Relaxed surfaces of Cs3GeS3Te (C2/m)

Miller indices refer to the conventional cell with roughly a = 13.9 Å, b = 7.3 Å, c = 13.7 Å, beta = 104.8°. A slab's termination, or an adsorbate's site, needn't be the most stable one. Unless it was free, the lattice is the bulk crystal's, which may come from another functional.

A (001) slab (6 Cs, 2 Ge, 6 S and 2 Te atoms), relaxed in r2SCAN with the first 7 atoms held:
16
Lattice="6.9527 0 0 -3.4764 6.6527 0 0 0 28.9438" pbc="T T F"
S 1.664 0 12.002
S 5.289 0 12.002
Cs 3.476 2.945 13.163
Ge 0 0.421 13.536
S 0 2.503 14.153
S 3.476 5.708 15.192
Cs 0 5.427 15.813
Cs 3.476 0.993 8.731
S 0 0.898 8.794
S 3.476 4.101 9.922
Ge 3.476 6.191 10.455
Cs 0 3.662 10.847
Cs 0 1.471 17.667
Te -2.071 4.708 19.224
Te 2.071 4.708 19.224
Cs 3.476 1.266 20.547
